Relaxed point defects in ZnInAsSe (R3m)

Each is one defect in a periodic cell, named by the atoms that it adds and removes. Nearby atoms may have rearranged, and its site needn't be the most stable one. Unless it was free, the lattice is the bulk crystal's, which may come from another functional.

One interstitial Ni atom (As24In24NiSe24Zn24), relaxed in r2SCAN+rVV10:
97
Lattice="12.519 7.2278 0 12.519 -7.2278 0 -4.173 4.8185 -13.5197" pbc="T T T"
Zn 10.426 1.207 -13.512
Zn -0.005 4.804 -13.513
Zn 12.519 4.833 -13.512
Zn 16.709 4.832 -13.512
Zn 6.274 8.444 -13.512
As 8.346 -2.418 -11.119
As 2.087 1.205 -11.109
As 6.259 1.2 -11.125
As 10.43 1.204 -11.098
As 14.599 1.209 -11.124
As -0.009 4.819 -11.1
As 4.174 4.819 -11.111
As 8.352 4.821 -11.127
As 12.523 4.827 -11.099
As 16.694 4.819 -11.099
As 6.265 8.432 -11.098
As 10.439 8.436 -11.112
In 4.178 0.001 -10.21
In 8.344 -0.01 -10.222
In 12.524 0.002 -10.205
In -2.089 3.611 -10.198
In 2.087 3.617 -10.22
In 6.269 3.611 -10.234
In 10.437 3.617 -10.218
In 14.609 3.611 -10.205
In 18.783 3.613 -10.205
In 4.169 7.232 -10.223
In 8.359 7.225 -10.214
In 12.524 7.234 -10.198
Se 4.173 -0.007 -7.563
Se 8.348 -0.014 -7.574
Se 12.517 0.002 -7.551
Se 16.682 0.008 -7.572
Se 2.078 3.621 -7.57
Se 6.258 3.611 -7.587
Se 10.435 3.609 -7.57
Se 8.349 7.226 -7.566
Se 10.431 -3.617 -7.543
Se 14.608 3.617 -7.548
Se 18.78 3.616 -7.549
Se 12.515 7.23 -7.545
Zn 6.262 -1.199 -6.777
Zn 10.432 -1.205 -6.765
Zn 14.61 -1.203 -6.778
Zn 0.005 2.413 -6.763
Zn 4.159 2.407 -6.815
Zn 8.343 2.394 -6.817
Zn 12.52 2.413 -6.768
Zn 16.695 2.409 -6.766
Zn 20.862 2.404 -6.766
Zn 6.246 6.028 -6.818
Zn 10.425 6.014 -6.78
Zn 14.606 6.028 -6.765
As 6.257 -1.216 -4.356
As 14.589 -1.196 -4.357
As 18.779 -1.204 -4.41
As 4.184 2.422 -4.407
As 8.344 2.406 -4.409
As 10.443 6.028 -4.359
As 12.55 -4.818 -4.344
As 10.422 -1.188 -4.345
As 12.509 2.418 -4.349
As 16.709 2.387 -4.346
As 20.862 2.394 -4.346
As 14.622 6.045 -4.346
Ni 6.27 3.628 -4.161
In 8.35 -2.419 -3.456
In 12.507 -2.407 -3.453
In 14.603 1.215 -3.457
In 22.972 1.211 -3.459
In 12.538 4.83 -3.455
In 16.694 4.801 -3.456
In 16.647 -2.371 -3.394
In 6.268 1.15 -3.394
In 2.128 1.221 -3.419
In 10.422 1.222 -3.423
In 18.794 1.178 -3.415
In 8.403 4.84 -3.392
Se 8.347 -2.411 -0.802
Se 12.521 -2.406 -0.8
Se 16.678 -2.395 -0.755
Se 2.097 1.211 -0.779
Se 6.256 1.19 -0.757
Se 10.427 1.215 -0.78
Se 14.612 1.211 -0.804
Se 18.787 1.2 -0.776
Se 22.96 1.207 -0.806
Se 8.366 4.833 -0.753
Se 12.528 4.821 -0.802
Se 16.695 4.815 -0.8
Zn 6.261 -3.611 -0.007
Zn 10.434 -3.614 -0.019
Zn 0.003 0.002 -0.017
Zn 8.347 -0.007 -0.002
Zn 12.526 0.006 -0.022
Zn 6.262 3.62 -0.03
Zn 14.611 3.618 -0.009

One interstitial Cl atom (As12ClIn12Se12Zn12, charge -1), relaxed in r2SCAN+rVV10:
49
Lattice="-8.346 2.4093 -6.7598 -2.0865 -8.4325 -6.7598 -10.4325 1.2046 6.7598" pbc="T T T"
As -10.427 -6.022 -11.125
In -10.488 -3.624 -10.198
Se -4.062 -7.095 -7.59
Se -6.327 -3.655 -7.56
Se -8.179 0.026 -7.592
Se -14.756 -3.984 -7.454
Se -10.47 -3.577 -7.549
Zn -8.443 -4.874 -6.8
Zn -12.519 -4.847 -6.753
Zn -10.228 -1.122 -6.766
Zn -16.821 -5.059 -6.718
Zn -15.222 -1.575 -6.667
As -8.36 -4.83 -4.388
As -4.148 -4.761 -4.393
As -14.62 -1.217 -4.395
As -10.34 -1.221 -4.354
As -6.198 -1.215 -4.393
As -12.484 2.495 -4.356
As -16.732 -4.852 -4.311
As -12.494 -4.827 -4.346
As -18.822 -1.228 -4.311
In -12.475 -2.395 -3.558
In -14.569 1.231 -3.566
In -14.596 -6.009 -3.471
In -10.437 1.201 -3.515
In -10.411 -6.015 -3.417
In -6.245 -5.947 -3.37
In -16.705 -2.421 -3.442
In -8.271 -2.441 -3.368
In -4.035 -2.33 -3.404
In -6.295 1.159 -3.433
Cl -6.085 -3.524 -1.972
Se -12.615 -2.344 -0.886
Se -14.6 1.078 -0.892
Se -10.388 1.232 -0.858
Se -10.434 -6.03 -0.766
Se -3.632 -2.096 -0.799
Se -6.25 1.153 -0.784
Se -8.73 -2.361 -0.693
Zn -12.457 0.038 -0.097
Zn -12.496 -7.218 -0.026
Zn -10.693 -3.614 0.042
Zn -14.623 -3.548 -0.033
Zn -16.647 -0.05 -0.034
Zn -8.38 0.012 0.008
Zn -3.995 0.138 -0.008
As -12.433 0.05 2.307
As -8.342 0.02 2.415
In -10.418 -1.209 3.287

One interstitial Cl atom (As12ClIn12Se12Zn12, charge +1), relaxed in r2SCAN+rVV10:
49
Lattice="-8.346 2.4093 -6.7598 -2.0865 -8.4325 -6.7598 -10.4325 1.2046 6.7598" pbc="T T T"
Zn -10.428 -6.021 -13.499
As -10.28 -5.93 -11.073
In -10.395 -3.533 -10.115
Se -4.161 -7.245 -7.563
Se -8.344 0.017 -7.559
Se -14.626 -3.672 -7.533
Se -10.423 -3.582 -7.496
Se -6.3 -3.639 -7.498
Zn -4.225 -4.851 -6.779
Zn -16.7 -4.84 -6.758
Zn -10.476 -1.176 -6.764
Zn -6.305 -1.237 -6.776
Zn -12.513 -4.791 -6.738
Zn -8.368 -4.825 -6.701
Zn -14.807 -1.324 -6.635
As -4.19 -4.936 -4.35
As -16.634 -4.862 -4.338
As -8.286 -4.782 -4.294
As -12.311 -4.62 -4.339
As -6.372 -1.151 -4.348
As -18.785 -1.136 -4.334
As -10.453 -1.054 -4.339
As -12.394 2.317 -4.338
As -14.724 -1.271 -4.244
In -14.404 -5.734 -3.451
In -6.29 -6.148 -3.441
In -10.355 -5.974 -3.379
In -16.803 -2.477 -3.375
In -8.469 -2.372 -3.439
In -12.516 -2.253 -3.414
In -14.462 1.13 -3.413
In -6.174 1.207 -3.356
In -10.241 1.312 -3.373
In -4.866 -2.804 -3.179
Cl -2.691 -1.584 -2.906
Se -12.565 -2.436 -0.766
Se -8.406 -2.4 -0.771
Se -14.647 1.178 -0.764
Se -10.428 -6.019 -0.742
Se -10.401 1.219 -0.724
Se -6.232 1.206 -0.737
Se -4.401 -2.538 -0.576
Zn -12.609 -0.055 -0.11
Zn -10.457 -3.609 0.008
Zn -8.318 -0.011 0.023
Zn -4.179 -0.047 -0.001
As -11.847 0.377 2.136
As -8.06 0.086 2.422
In -10.059 -1.181 3.314
